Relaxed surfaces of Ta21O25 (Cmmm)

Miller indices refer to the conventional cell with roughly a = 5.9 Å, b = 17.6 Å, c = 12.4 Å. A slab's termination, or an adsorbate's site, needn't be the most stable one. Unless it was free, the lattice is the bulk crystal's, which may come from another functional.

A (001) slab (50 O and 42 Ta atoms), relaxed in r2SCAN:
92
Lattice="5.8654 0 0 0 17.5923 0 0 0 27.1932" pbc="T T F"
O 0 0 7.27
Ta 0 0 8.997
O 1.468 7.323 9.35
O 4.398 7.323 9.35
O 1.468 10.269 9.35
O 4.398 10.269 9.35
O 1.466 4.376 9.363
O 4.399 4.376 9.363
O 1.466 13.216 9.363
O 4.399 13.216 9.363
O 1.441 1.425 9.453
O 4.425 1.425 9.453
Ta 2.933 2.916 9.504
Ta 0 5.854 9.49
Ta 2.933 8.796 9.482
Ta 0 11.739 9.49
Ta 2.933 14.677 9.504
O 1.441 16.168 9.453
O 4.425 16.168 9.453
Ta 1.479 4.373 11.416
Ta 4.386 4.373 11.416
Ta 1.465 7.327 11.402
Ta 4.4 7.327 11.402
Ta 1.465 10.266 11.402
Ta 4.4 10.266 11.402
Ta 1.479 13.219 11.416
Ta 4.386 13.219 11.416
Ta 1.503 1.489 11.502
Ta 4.362 1.489 11.502
O 2.933 5.858 11.549
O 0 8.796 11.542
O 2.933 11.734 11.549
Ta 1.503 16.103 11.502
Ta 4.362 16.103 11.502
O 2.933 0 11.561
O 0 2.918 11.551
O 0 14.674 11.551
Ta 0 0 13.609
O 1.463 1.465 13.639
O 4.403 1.465 13.639
Ta 2.933 2.923 13.582
O 1.466 4.398 13.597
O 4.399 4.398 13.597
Ta 0 5.873 13.611
O 1.47 7.331 13.554
O 4.395 7.331 13.554
Ta 2.933 8.796 13.585
O 1.47 10.261 13.554
O 4.395 10.261 13.554
Ta 0 11.72 13.611
O 1.466 13.194 13.597
O 4.399 13.194 13.597
Ta 2.933 14.669 13.582
O 1.463 16.127 13.639
O 4.403 16.127 13.639
O 0 2.938 15.645
O 2.933 5.878 15.642
O 0 8.796 15.632
O 2.933 11.714 15.642
O 0 14.654 15.645
O 2.933 0 15.651
Ta 1.43 7.307 15.691
Ta 4.436 7.307 15.691
Ta 1.43 10.285 15.691
Ta 4.436 10.285 15.691
Ta 1.468 1.469 15.791
Ta 4.398 1.469 15.791
Ta 1.454 4.423 15.778
Ta 4.412 4.423 15.778
Ta 1.454 13.169 15.778
Ta 4.412 13.169 15.778
Ta 1.468 16.123 15.791
Ta 4.398 16.123 15.791
Ta 0 0 17.711
Ta 2.933 2.942 17.703
Ta 0 5.881 17.689
O 1.492 7.372 17.74
O 4.374 7.372 17.74
O 1.492 10.221 17.74
O 4.374 10.221 17.74
Ta 0 11.712 17.689
Ta 2.933 14.65 17.703
O 1.465 1.473 17.843
O 4.401 1.473 17.843
O 1.467 4.42 17.83
O 4.399 4.42 17.83
O 1.467 13.172 17.83
O 4.399 13.172 17.83
O 1.465 16.119 17.843
O 4.401 16.119 17.843
Ta 2.933 8.796 18.196
O 2.933 8.796 19.923

A (001) slab (25 O and 21 Ta atoms), relaxed in r2SCAN with the first 18 atoms held:
46
Lattice="5.8654 0 0 2.9327 8.7961 0 0 0 25.298" pbc="T T F"
Ta 1.466 4.398 11.425
Ta 4.399 4.398 11.425
Ta 1.479 1.482 11.45
Ta 4.386 1.482 11.45
Ta 4.412 7.314 11.45
Ta 7.319 7.314 11.45
O 2.933 0 11.562
O 5.865 2.934 11.565
O 2.933 5.862 11.565
Ta 0 0 13.597
O 1.463 1.461 13.597
O 4.402 1.461 13.597
Ta 2.933 2.918 13.597
O 1.466 4.398 13.597
O 4.399 4.398 13.597
Ta 5.865 5.878 13.597
O 4.396 7.335 13.597
O 7.335 7.335 13.597
O 0 0 7.229
Ta 0 0 8.954
O 1.439 1.437 9.412
O 4.426 1.437 9.412
O 1.466 4.398 9.366
O 4.399 4.398 9.366
O 4.372 7.359 9.412
O 7.359 7.359 9.412
Ta 2.933 2.935 9.487
Ta 5.866 5.861 9.487
O 2.933 0 15.626
O 5.865 2.933 15.627
O 2.933 5.863 15.627
Ta 1.468 1.47 15.758
Ta 4.397 1.47 15.759
Ta 1.466 4.398 15.764
Ta 4.399 4.398 15.763
Ta 4.401 7.326 15.759
Ta 7.33 7.326 15.758
Ta 0 0 17.679
Ta 2.933 2.933 17.682
Ta 5.866 5.863 17.682
O 1.468 1.463 17.813
O 4.397 1.463 17.813
O 1.466 4.398 17.82
O 4.399 4.398 17.819
O 4.401 7.333 17.813
O 7.33 7.333 17.813

A (120) slab (125 O and 105 Ta atoms), relaxed in r2SCAN with the first 92 atoms held:
230
Lattice="12.2932 0 0 0 21.1448 0 0 0 27.509" pbc="T T F"
O 0 0.408 11.519
Ta 2.171 0.408 11.519
O 4.225 0.408 11.519
O 8.068 0.408 11.519
Ta 10.122 0.408 11.519
O 0 10.981 11.519
Ta 2.171 10.981 11.519
O 4.225 10.981 11.519
O 8.068 10.981 11.519
Ta 10.122 10.981 11.519
Ta 4.144 2.443 11.925
Ta 8.149 2.443 11.925
Ta 0 2.453 11.918
O 2.032 13.012 11.927
O 10.262 13.012 11.927
O 0 4.48 12.332
Ta 2.146 4.454 12.331
O 4.191 4.468 12.33
O 8.103 4.468 12.33
Ta 10.147 4.454 12.331
O 0 15.049 12.327
O 4.191 15.047 12.339
O 8.103 15.047 12.339
Ta 2.146 15.041 12.352
Ta 10.147 15.041 12.352
Ta 0 6.508 12.739
Ta 4.251 6.508 12.739
O 6.147 6.508 12.739
Ta 8.042 6.508 12.739
O 2.034 17.081 12.739
O 10.259 17.081 12.739
O 0 8.536 13.146
O 4.191 8.548 13.148
O 8.103 8.548 13.148
Ta 2.146 8.562 13.147
Ta 10.147 8.562 13.147
Ta 2.146 19.12 13.126
O 4.191 19.114 13.139
O 8.103 19.114 13.139
Ta 10.147 19.12 13.126
O 0 19.112 13.151
O 2.032 0.004 13.551
O 10.262 0.004 13.551
Ta 0 10.563 13.56
Ta 4.144 10.574 13.553
Ta 8.149 10.574 13.553
O 0 2.035 13.959
Ta 2.171 2.035 13.959
O 4.225 2.035 13.959
O 8.068 2.035 13.959
Ta 10.122 2.035 13.959
O 0 12.608 13.959
Ta 2.171 12.608 13.959
O 4.225 12.608 13.959
O 8.068 12.608 13.959
Ta 10.122 12.608 13.959
O 2.032 4.067 14.367
O 10.262 4.067 14.367
Ta 4.144 14.642 14.365
Ta 8.149 14.642 14.365
Ta 0 14.653 14.358
O 0 6.104 14.767
Ta 2.146 6.096 14.792
O 4.191 6.102 14.779
O 8.103 6.102 14.779
Ta 10.147 6.096 14.792
O 0 16.68 14.772
Ta 2.146 16.654 14.771
O 4.191 16.668 14.77
O 8.103 16.668 14.77
Ta 10.147 16.654 14.771
O 2.034 8.135 15.179
O 10.259 8.135 15.179
Ta 0 18.708 15.179
Ta 4.251 18.708 15.179
O 6.147 18.708 15.179
Ta 8.042 18.708 15.179
O 0 10.166 15.591
Ta 2.146 10.175 15.566
O 4.191 10.169 15.579
O 8.103 10.169 15.579
Ta 10.147 10.175 15.566
O 0 20.735 15.586
O 4.191 20.747 15.588
O 8.103 20.747 15.588
Ta 2.146 20.761 15.587
Ta 10.147 20.761 15.587
Ta 0 1.618 16
Ta 4.144 1.628 15.993
Ta 8.149 1.628 15.993
O 2.032 12.203 15.991
O 10.262 12.203 15.991
O 3.636 2.092 6.733
O 8.651 2.092 6.742
O 0.003 1.516 6.943
Ta 1.983 1.463 7.494
Ta 10.318 1.474 7.49
O 6.14 3.476 7.844
Ta 0.001 3.362 7.941
O 0.004 5.454 7.886
O 4.145 5.543 7.899
O 8.165 5.522 7.912
O 10.275 13.906 7.855
Ta 4.189 3.467 7.982
Ta 8.077 3.455 7.989
O 0.046 15.857 8.106
Ta 2.112 5.426 8.315
Ta 10.188 5.385 8.319
O 3.93 15.714 8.279
Ta 10.354 15.836 8.297
Ta 2.075 16.047 8.326
O 8.422 15.808 8.533
O 10.297 17.898 8.617
O 1.999 17.974 8.629
Ta 12.243 7.388 8.702
O 0.002 9.466 8.727
Ta 4.176 7.37 8.846
Ta 8.158 7.387 8.83
O 4.144 9.434 8.755
O 8.139 9.448 8.76
Ta 10.208 19.84 9.037
Ta 2.104 9.311 9.095
Ta 10.194 9.431 9.116
Ta 2.13 19.93 9.056
O 0.003 19.976 9.073
O 4.033 19.915 9.171
O 8.286 19.911 9.189
O 10.277 0.827 9.427
O 2.006 0.854 9.447
Ta 4.115 11.343 9.639
Ta 8.085 11.347 9.645
Ta 0.082 11.366 9.566
Ta 10.165 13.247 9.63
O 4.163 13.343 9.734
Ta 2.155 2.887 9.809
Ta 10.148 2.865 9.807
O 8.084 13.339 9.817
O 0.017 13.388 9.798
O 4.241 2.929 9.877
O 8.056 2.923 9.878
O 0.003 2.969 9.913
Ta 2.123 13.381 9.945
Ta 4.153 15.442 10.248
Ta 12.284 15.446 10.217
O 2.007 4.92 10.286
O 10.263 4.912 10.291
O 6.092 15.406 10.319
Ta 7.928 15.447 10.318
Ta 2.127 6.948 10.645
Ta 10.159 6.955 10.634
O 4.259 6.944 10.701
O 8.037 6.959 10.688
O 12.288 6.956 10.68
O 8.141 17.449 10.731
Ta 2.119 17.471 10.679
O 4.165 17.473 10.687
Ta 10.192 17.524 10.684
O 0.002 17.466 10.752
O 1.994 8.958 11.091
O 10.299 8.962 11.09
Ta 4.128 19.523 11.097
Ta 8.164 19.524 11.091
Ta 12.269 19.535 11.075
O 4.279 14.039 16.231
O 0.004 3.671 16.332
O 8.097 3.655 16.349
O 8.005 14.198 16.298
Ta 10.184 14.26 16.309
Ta 10.168 3.641 16.443
O 4.194 3.678 16.358
O 0.006 14.235 16.418
Ta 2.122 14.226 16.374
Ta 2.152 3.654 16.461
O 10.204 16.274 16.734
Ta 8.191 5.609 16.844
O 2.139 16.266 16.755
Ta 0.012 5.678 16.86
Ta 4.113 5.702 16.859
Ta 10.23 7.641 17.248
O 8.105 7.705 17.208
O 0.001 7.782 17.166
O 4.162 7.751 17.179
O 4.253 18.103 17.174
O 8.121 18.287 17.206
Ta 2.113 7.703 17.271
Ta 2.164 18.315 17.275
Ta 10.206 18.334 17.259
O 0.018 18.173 17.378
Ta 7.948 9.594 17.491
O 2.088 20.289 17.644
O 10.232 20.301 17.639
Ta 4.163 9.78 17.673
O 6.166 9.943 17.662
Ta 12.238 9.89 17.713
Ta 2.089 1.244 17.939
O 4.024 1.246 17.888
O 8.261 1.241 17.896
Ta 10.192 1.22 17.927
O 0.001 1.186 18.032
O 4.193 11.862 18.094
O 12.238 11.957 18.106
Ta 10.085 12.099 18.096
Ta 4.525 13.846 18.105
Ta 7.409 14.473 18.135
Ta 2.101 11.79 18.197
Ta 5.031 16.704 18.397
O 2.032 3.238 18.454
O 10.262 3.211 18.452
Ta 12.263 14.139 18.522
Ta 10.188 5.219 18.733
O 4.046 5.307 18.741
O 8.236 5.283 18.749
O 8.441 12.762 18.695
Ta 2.328 15.673 18.702
Ta 10.014 15.725 18.686
Ta 7.581 17.129 18.702
Ta 2.095 5.312 18.76
O 12.29 5.259 18.861
Ta 12.263 17 19.144
O 10.252 7.222 19.315
O 2.007 7.303 19.273
O 8.608 9.926 19.297
Ta 10.351 9.141 19.515
O 4.164 15.309 19.544
O 4.041 9.31 19.57
Ta 2.139 9.38 19.597
O 8.272 15.483 19.716
O 12.281 9.359 19.752
O 2.023 11.311 20.027
O 0.855 15.402 20.024

A (151) slab (100 O and 84 Ta atoms), relaxed in r2SCAN with the first 77 atoms held:
184
Lattice="13.6208 0 0 -6.3145 15.8909 0 0 0 28.1381" pbc="T T F"
Ta 5.978 6.707 11.838
O 10.462 1.453 11.872
Ta 4.829 4.085 11.857
O 11.666 4.097 11.861
O -0.607 6.796 11.897
Ta 7.306 9.407 11.855
O 1.627 12.016 11.851
Ta 8.617 12.064 11.897
O 2.944 14.701 11.87
Ta -3.74 14.751 11.904
O 5.416 2.161 12.332
Ta 12.406 2.223 12.359
O 7.938 7.485 12.355
Ta 3.469 12.748 12.352
O -3.161 12.809 12.378
O -2.03 15.431 12.355
Ta 5.995 0.22 12.807
O 12.931 0.269 12.84
Ta 7.258 2.907 12.813
O 2.862 8.174 12.813
O 4.21 10.874 12.849
O 5.413 13.517 12.838
O 0.627 2.955 12.86
Ta 8.569 5.564 12.855
Ta 9.898 8.264 12.873
Ta -2.574 10.886 12.854
O 9.202 3.653 13.334
Ta 4.715 8.911 13.303
O 0.369 14.212 13.311
O -1.87 9.001 13.362
Ta 7.344 14.287 13.375
Ta 9.832 1.744 13.82
O 4.158 4.357 13.792
Ta 11.132 4.446 13.837
O 5.473 7.048 13.823
Ta -1.311 7.057 13.833
O 6.675 9.69 13.82
Ta 1.04 12.322 13.808
O 7.877 12.331 13.818
Ta 2.218 14.933 13.804
O -4.429 15.022 13.849
Ta 6.006 5.092 14.266
O -0.64 5.167 14.33
O 1.599 10.379 14.278
Ta 8.635 10.468 14.338
O 4.148 15.726 14.307
O 5.416 0.534 14.781
Ta 12.406 0.582 14.827
O 6.733 3.219 14.801
Ta 0.048 3.269 14.834
O 7.936 5.862 14.803
Ta 2.303 8.493 14.787
O 9.14 8.506 14.791
Ta 3.452 11.115 14.768
O -3.133 11.205 14.828
Ta 4.781 13.815 14.786
O 0.627 1.327 15.308
Ta 7.258 1.266 15.282
O 1.759 3.949 15.286
O 2.89 6.57 15.263
Ta 9.88 6.631 15.289
O 5.412 11.894 15.286
Ta 3.469 4.628 15.737
Ta 4.732 7.316 15.744
O 0.336 12.583 15.744
O 9.202 2.035 15.769
O 10.405 4.678 15.77
O -1.898 7.363 15.79
Ta 6.043 9.973 15.785
Ta 7.372 12.673 15.803
Ta -5.1 15.295 15.784
O 1.684 15.282 15.78
O 4.158 2.73 16.241
Ta 2.189 13.32 16.233
Ta 11.132 2.805 16.305
O 6.676 8.062 16.265
O -4.396 13.409 16.293
O 6.334 4.998 7.037
O 9.558 6.66 7.462
O 2.992 11.424 8.006
O 4.275 13.993 7.998
O 6.905 1.445 8.145
Ta 6.333 3.44 8.117
Ta 7.606 6.141 8.06
Ta 8.616 8.608 8.066
Ta 4.697 12.125 8.479
Ta 9.85 4.962 8.928
Ta -2.766 7.457 8.892
O 5.452 10.247 8.908
O 6.688 12.821 8.88
O -5.738 15.448 8.942
Ta 8.621 2.287 9.002
O 4.184 7.659 9.038
O -0.657 7.914 8.988
O 10.625 2.988 9.088
O 0.482 10.975 9.121
Ta 1.071 15.59 9.122
O 1.596 13.685 9.317
Ta 5.931 8.368 9.381
Ta -5.205 13.608 9.406
Ta -0.746 9.775 9.622
Ta 3.518 14.387 9.693
O 5.433 3.696 9.839
Ta 2.3 11.726 9.819
O 6.673 6.433 9.866
O 7.914 9.18 9.852
O -4.424 11.736 9.888
Ta 11.093 1.168 10.01
Ta -1.256 3.808 9.989
Ta -0.073 6.361 10.11
O -3.522 14.347 10.067
O 0.729 4.5 10.184
Ta 7.318 4.527 10.345
O 5.413 15.155 10.346
O 2.87 9.822 10.419
Ta -3.814 9.912 10.365
Ta 0.042 0.118 10.681
Ta 4.743 10.553 10.837
Ta 6.089 13.228 10.847
O 8.05 2.631 10.895
O 9.246 5.156 10.932
Ta 3.51 7.908 10.857
O -3.118 7.961 10.881
O 0.322 15.848 10.867
O -1.83 10.521 10.982
Ta 1.192 2.674 11.06
Ta 8.567 0.645 11.347
O 1.896 0.831 11.309
O 4.137 5.95 11.344
Ta 11.103 6.047 11.324
O 6.663 11.316 11.416
O 11.652 0.831 16.739
O 1.574 8.845 16.672
O 4.13 14.132 16.712
Ta 4.849 0.868 16.818
Ta 6.03 3.43 16.782
O -0.638 3.501 16.779
Ta 7.263 6.17 16.792
Ta 8.617 8.815 16.798
O 2.946 11.447 16.801
Ta -3.811 11.458 16.793
O 7.949 4.237 17.18
Ta 3.597 9.471 17.256
O -3.147 9.562 17.252
O -0.951 14.788 17.334
Ta 6.072 14.834 17.299
Ta -0.182 12.968 17.548
O 3.247 5.01 17.594
O 5.387 10.279 17.722
O 6.591 12.862 17.745
Ta 0.958 15.545 17.661
Ta 8.504 2.336 17.814
Ta 9.85 4.997 17.795
Ta -2.565 7.646 17.836
O 4.185 7.648 17.772
O -5.64 15.616 17.783
Ta 0.469 9.536 18.039
O -1.898 5.7 18.235
Ta 4.915 5.797 18.189
Ta 7.363 10.95 18.246
O 9.157 0.4 18.333
O -0.739 8.326 18.565
O -4.526 11.702 18.594
Ta 2.301 11.936 18.643
Ta 3.565 14.399 18.605
O 4.365 1.13 18.73
Ta 11.105 1.2 18.651
O 5.474 3.878 18.74
O 7.878 9.09 18.734
O 0.327 11.368 18.746
Ta -1.432 3.785 18.771
O 6.672 6.487 18.775
Ta 6.01 2.039 19.125
Ta 8.644 7.233 19.118
O -0.686 1.922 19.334
Ta 7.099 15.876 19.505
Ta 5.87 13.271 19.59
O 9.066 5.303 19.697
O 10.348 7.895 19.654
O 3.919 12.622 19.659
O 7.892 2.576 19.823
Ta 9.756 3.521 20.104
O 11.528 3.963 20.65
O 7.033 14.32 20.69

A (131) slab (75 O and 63 Ta atoms), relaxed in r2SCAN with the first 58 atoms held:
138
Lattice="12.4411 0 0 4.148 12.9739 0 0 0 28.0389" pbc="T T F"
Ta 4.143 0.052 12.046
O 2.073 6.319 11.994
Ta 8.293 6.294 11.985
Ta 4.147 6.396 12.02
O 6.213 6.352 12.006
O 10.373 6.352 12.004
Ta 12.439 6.396 12.019
O 6.219 12.911 12.028
O 10.367 12.913 12.03
O 14.515 12.91 12.03
Ta 8.295 0.039 12.085
Ta 12.44 0.069 12.074
O 4.147 1.985 12.712
O 8.292 1.98 12.726
O 12.44 2.015 12.73
Ta 6.199 8.29 12.656
Ta 10.387 8.288 12.66
Ta 14.514 8.265 12.65
O 6.225 10.322 13.345
Ta 8.293 10.323 13.344
O 10.361 10.323 13.343
Ta 12.43 10.326 13.335
O 14.514 10.323 13.344
Ta 4.156 10.32 13.353
O 4.147 5.691 13.963
O 8.292 5.687 13.976
O 12.44 5.657 13.958
Ta 6.199 12.357 14.028
Ta 10.387 12.356 14.032
Ta 14.514 12.38 14.038
Ta 4.143 7.633 14.604
Ta 8.295 7.62 14.642
Ta 12.44 7.603 14.615
O 2.065 1.319 14.685
O 6.225 1.32 14.683
Ta 8.291 1.276 14.668
Ta 12.44 1.275 14.67
Ta 4.145 1.377 14.703
O 10.366 1.352 14.695
O 6.219 7.732 14.659
O 10.368 7.734 14.661
O 14.512 7.735 14.658
O 4.145 3.173 15.309
O 4.147 9.658 15.314
O 8.292 9.662 15.304
O 12.44 9.66 15.309
O 2.065 5.026 15.935
Ta 4.145 4.969 15.915
O 6.225 5.027 15.933
O 10.366 4.994 15.923
Ta 8.291 5.071 15.948
Ta 12.44 5.07 15.95
O 6.219 11.588 15.959
O 10.368 11.585 15.96
O 14.512 11.585 15.957
Ta 4.143 11.7 15.976
Ta 8.295 11.687 16.014
Ta 12.44 11.717 16.003
O 12.446 6.04 7.123
O 6.218 7.933 7.831
O 10.386 7.932 7.855
O 14.496 7.935 7.859
Ta 12.441 7.484 8.108
Ta 8.308 7.915 8.243
Ta 4.13 7.895 8.258
Ta 6.213 9.744 8.791
Ta 10.44 9.739 8.794
Ta 14.448 9.743 8.795
O 6.218 11.836 9.14
O 10.382 11.833 9.083
O 14.499 11.847 9.075
Ta 8.314 11.641 9.428
Ta 4.123 11.653 9.421
Ta 12.442 11.768 9.464
O 8.299 7.007 9.936
O 4.139 6.996 9.958
O 12.439 7.005 9.984
Ta 2.073 0.698 10.156
Ta 6.167 0.685 10.155
Ta 10.414 0.691 10.158
O 2.072 2.745 10.525
O 6.187 2.685 10.501
O 10.406 2.692 10.512
Ta 4.138 9.019 10.637
Ta 8.301 8.999 10.636
Ta 12.441 9.012 10.691
O 6.221 9.119 10.719
O 10.374 9.102 10.711
O 14.505 9.112 10.713
Ta 4.114 2.562 10.887
Ta 8.292 2.603 10.891
Ta 12.464 2.564 10.892
O 8.296 4.463 11.26
O 12.441 11.029 11.349
O 4.14 11.02 11.353
O 8.297 11.003 11.353
O 4.149 0.66 16.603
O 8.288 0.689 16.604
O 12.44 0.673 16.599
Ta 10.366 6.94 16.655
Ta 6.263 6.977 16.66
Ta 14.467 6.977 16.66
O 6.214 9.03 17.221
O 10.367 9.009 17.219
O 14.516 9.03 17.22
Ta 4.145 8.957 17.325
Ta 8.295 8.961 17.323
Ta 12.437 8.958 17.327
O 8.296 4.57 17.828
O 12.437 4.572 17.83
O 4.147 4.755 17.805
Ta 6.225 11.025 18.016
Ta 10.364 11.014 18.016
Ta 14.506 11.025 18.013
Ta 8.29 6.384 18.515
Ta 12.439 6.393 18.513
O 2.071 0.027 18.555
O 6.219 0.011 18.563
O 10.363 0.028 18.558
O 2.07 6.433 18.634
O 6.221 6.433 18.635
O 10.364 6.396 18.618
Ta 4.144 6.53 18.588
Ta 4.142 12.877 18.621
Ta 8.291 12.863 18.628
Ta 12.442 12.859 18.644
O 8.299 8.331 19.258
O 12.434 8.331 19.273
O 4.145 8.379 19.32
Ta 8.29 10.408 19.828
Ta 12.44 10.4 19.823
Ta 4.146 10.462 19.837
O 6.215 10.294 19.922
O 10.365 10.28 19.917
O 14.517 10.295 19.919
O 8.302 12.25 20.465
O 12.435 12.249 20.471
O 4.142 12.296 20.47

A (241) slab (125 O and 105 Ta atoms), relaxed in r2SCAN with the first 83 atoms held:
230
Lattice="15.3979 0 0 -3.114 17.2107 0 0 0 27.7142" pbc="T T F"
Ta 2.512 12.191 11.833
Ta 1.96 15.109 11.842
Ta 4.458 0.797 11.855
Ta 3.849 3.743 11.886
Ta 11.211 6.49 11.863
Ta 3.391 6.569 11.872
Ta 9.991 12.349 11.886
O 10.602 1.92 12.237
O 1.344 10.519 12.246
O 9.998 4.849 12.264
O 2.209 4.914 12.286
O 9.489 7.709 12.256
O 8.987 10.569 12.259
O 8.351 13.519 12.286
O 0.232 16.31 12.262
Ta 8.964 3.082 12.622
Ta -0.297 11.673 12.643
Ta 1.647 0.344 12.678
Ta 1.156 3.166 12.669
Ta 0.194 8.852 12.652
Ta 7.784 8.935 12.699
Ta -0.882 14.614 12.66
O -0.859 7.104 13.035
O 5.283 15.709 13.035
O 7.761 1.448 13.062
O 0.006 1.498 13.075
O 7.259 4.309 13.064
O 6.75 7.168 13.056
O 6.146 10.097 13.084
O -1.996 12.918 13.059
Ta 13.357 5.448 13.448
Ta 12.899 8.274 13.434
Ta 3.643 16.879 13.434
Ta 5.537 5.528 13.458
Ta 12.29 11.221 13.466
Ta 11.674 14.119 13.479
Ta 11.122 17.037 13.488
O 12.281 3.727 13.837
O 3.023 12.326 13.846
O 5.024 0.906 13.857
O 12.723 0.906 13.857
O 4.517 3.763 13.853
O 3.91 6.696 13.868
O 11.166 9.511 13.857
O 2.416 15.259 13.862
O 10.05 15.295 13.877
Ta 11.21 1.986 14.226
Ta 10.657 4.903 14.235
Ta 10.041 7.802 14.248
Ta 3.29 2.143 14.28
Ta 9.432 10.748 14.28
Ta 1.396 13.495 14.256
Ta 8.975 13.574 14.266
O 10.041 0.314 14.639
O 0.787 8.925 14.63
O -0.326 14.714 14.65
O 2.286 0.364 14.653
O 1.651 3.313 14.68
O 8.929 6.105 14.655
O 0.184 11.854 14.658
O 7.793 11.919 14.68
Ta 8.4 1.468 15.036
Ta -0.851 10.087 15.016
Ta 5.777 15.857 15.045
Ta 7.815 4.408 15.054
Ta 7.23 7.349 15.071
Ta 6.74 10.171 15.062
Ta -2.031 15.941 15.092
O 13.98 5.503 15.428
O 4.724 14.109 15.428
O 12.333 14.173 15.45
O 6.702 2.712 15.452
O 5.59 8.503 15.468
O 13.345 8.453 15.455
O 12.843 11.314 15.458
O 11.73 17.102 15.478
Ta 12.341 6.674 15.828
Ta 3.542 12.453 15.842
Ta 3.085 15.279 15.828
Ta 5.59 1.015 15.859
Ta 4.973 3.914 15.872
Ta 4.421 6.831 15.881
Ta 11.12 12.533 15.851
O 1.656 13.223 6.846
O -2.031 16.439 7.229
O 11.537 5.406 7.433
Ta 9.876 6.177 7.921
O -0.096 10.274 7.926
Ta 0.93 14.773 7.929
Ta 1.122 11.886 8.041
Ta -0.218 17.095 7.979
O 8.338 7.551 8.099
O 8.784 4.599 8.239
O 9.388 1.806 8.387
Ta -1.639 14.724 8.524
O 13.875 4.293 8.642
Ta 6.629 8.481 8.725
Ta -1.536 11.63 8.721
O 12.08 12.737 8.697
Ta 0.245 0.083 8.764
Ta 7.79 2.875 8.766
Ta -1.063 8.744 8.849
O 13.33 7.037 8.893
O 6.632 1.226 9.038
O 5.582 6.865 9.02
O 13.745 1.161 9.069
O 6.099 4.072 9.065
O 5.347 9.843 9.074
O 4.119 15.635 9.204
Ta 12.196 5.299 9.312
Ta 14.63 2.835 9.393
Ta 2.56 16.709 9.407
Ta 11.701 8.13 9.518
Ta 11.16 11.024 9.521
Ta 10.587 13.896 9.533
Ta 4.41 5.277 9.605
O 8.776 15 9.592
O 3.786 0.636 9.706
O 3.327 3.556 9.838
O 11.179 3.556 9.82
O 10.009 9.329 9.765
O 1.879 11.986 9.836
Ta 9.905 16.639 9.762
O 1.46 14.954 9.88
O 2.91 6.436 9.961
Ta 9.999 1.832 10.213
Ta 2.21 1.946 10.233
Ta 9.512 4.694 10.192
Ta 8.876 7.605 10.167
Ta 0.246 13.302 10.195
Ta 8.396 10.549 10.321
Ta 7.898 13.347 10.435
O 6.73 11.737 10.504
O -0.294 8.717 10.614
O -1.412 14.568 10.612
O 8.949 0.116 10.679
O 0.969 0.287 10.708
O 7.832 5.906 10.733
O -1.006 11.707 10.672
O 0.487 3.159 10.772
Ta 7.29 1.303 11.027
Ta 6.673 4.182 11.023
Ta 6.096 7.107 11.029
Ta 13.4 9.921 11.024
Ta 5.525 10.02 11.042
Ta 12.267 15.717 10.982
Ta 4.71 15.637 11.068
O 12.854 5.372 11.429
O 4.055 11.113 11.447
O 11.26 13.94 11.432
O 5.565 2.49 11.501
O 4.487 8.31 11.483
O 12.203 8.281 11.47
O 11.7 11.118 11.461
O 3.58 13.91 11.455
O 10.509 16.784 11.56
O 11.753 2.154 16.236
O 2.882 7.908 16.209
O 10.601 7.912 16.234
O 2.411 10.729 16.2
O 1.355 16.512 16.194
O 3.364 5.107 16.296
O 11.095 5.073 16.276
O 10.118 10.772 16.264
O 9.474 13.681 16.252
Ta 1.436 8.985 16.612
Ta 2.761 0.502 16.694
Ta 10.058 3.324 16.719
Ta 2.273 3.365 16.689
Ta 8.915 9.186 16.678
Ta 0.838 11.972 16.67
Ta 0.266 14.825 16.702
O 1.119 1.696 17.048
O 8.418 4.606 17.025
O 7.916 7.366 17.041
O -0.903 13.117 16.996
O 6.482 16.014 16.966
O 8.869 1.641 17.102
O 0.206 7.238 17.14
O 7.175 10.343 17.053
Ta -0.943 5.628 17.274
Ta 6.698 5.727 17.539
Ta -1.955 11.391 17.488
Ta -2.567 14.348 17.509
Ta 4.627 17.062 17.472
Ta -3.049 17.169 17.512
Ta -1.443 8.391 17.667
O 4.015 12.584 17.732
O 6.175 1.096 17.835
O 11.17 15.487 17.83
O 5.659 3.943 17.871
O 5.049 6.967 17.935
O 12.271 9.699 17.912
O 3.592 15.438 17.875
Ta 12.187 2.388 18.1
O 13.459 3.981 18.137
Ta 11.166 8.021 18.134
Ta 2.472 13.703 18.141
Ta 11.761 5.182 18.19
Ta 4.401 2.246 18.283
Ta 10.104 13.784 18.335
Ta 7.644 16.426 18.392
O 2.897 3.403 18.547
O 1.583 9.332 18.455
Ta 10.589 10.913 18.482
O 3.416 0.567 18.678
O 1.328 12.107 18.68
O 0.838 14.942 18.653
Ta 7.857 10.372 18.847
O 8.886 12.067 18.771
O 8.477 14.939 18.935
Ta 9.453 1.946 19.005
Ta 8.948 4.692 18.984
O 10.176 6.389 19.019
Ta 8.415 7.582 18.99
Ta -0.911 16.121 18.971
Ta 0.107 10.484 19.057
O 11.24 0.955 19.221
O 0.649 0.038 19.349
O -0.882 8.803 19.426
O -1.426 11.624 19.494
O -1.908 14.425 19.466
Ta 5.882 6.995 19.717
Ta 6.353 4.129 19.763
O 6.881 8.804 19.762
Ta 12.227 12.834 19.828
O 8.065 3.04 19.985
O 11.327 11.111 20.211
O 10.727 13.915 20.211
O 5.447 5.456 20.82
